Relaxed point defects in Ta6Ir5Pt2Sb3Sn4 (C2)

Each is one defect in a periodic cell, named by the atoms that it adds and removes. Nearby atoms may have rearranged, and its site needn't be the most stable one. Unless it was free, the lattice is the bulk crystal's, which may come from another functional.

One interstitial He atom (HeIr5Pt2Sb3Sn4Ta6), relaxed in r2SCAN with the lattice free:
21
Lattice="0 6.2266 0 6.937 -3.1133 -0.0222 15.291 -12.4531 -9.7338" pbc="T T T"
Ir 19.95 -13.917 -9.008
Sb 17.867 -12.462 -8.407
Ta 18.087 -9.389 -8.361
Pt 15.994 -7.984 -7.534
Sn 13.919 -6.308 -7.093
Ta 13.855 -9.438 -6.967
Ir 11.815 -7.886 -6.288
Sn 9.738 -6.399 -5.507
Ta 9.7 -3.233 -5.535
Ir 14.579 -4.828 -4.898
Sn 12.484 -3.286 -4.266
Ta 12.522 -6.346 -4.238
Ir 10.407 -4.773 -3.486
Ta 8.367 -0.099 -2.806
Sn 8.303 -3.195 -2.681
Pt 6.228 1.356 -2.239
Ta 4.135 -0.049 -1.412
Sb 4.355 3.105 -1.366
Ir 2.272 1.65 -0.765
Sb 6.934 -0.127 -0.031
He 6.934 3.028 -0.031
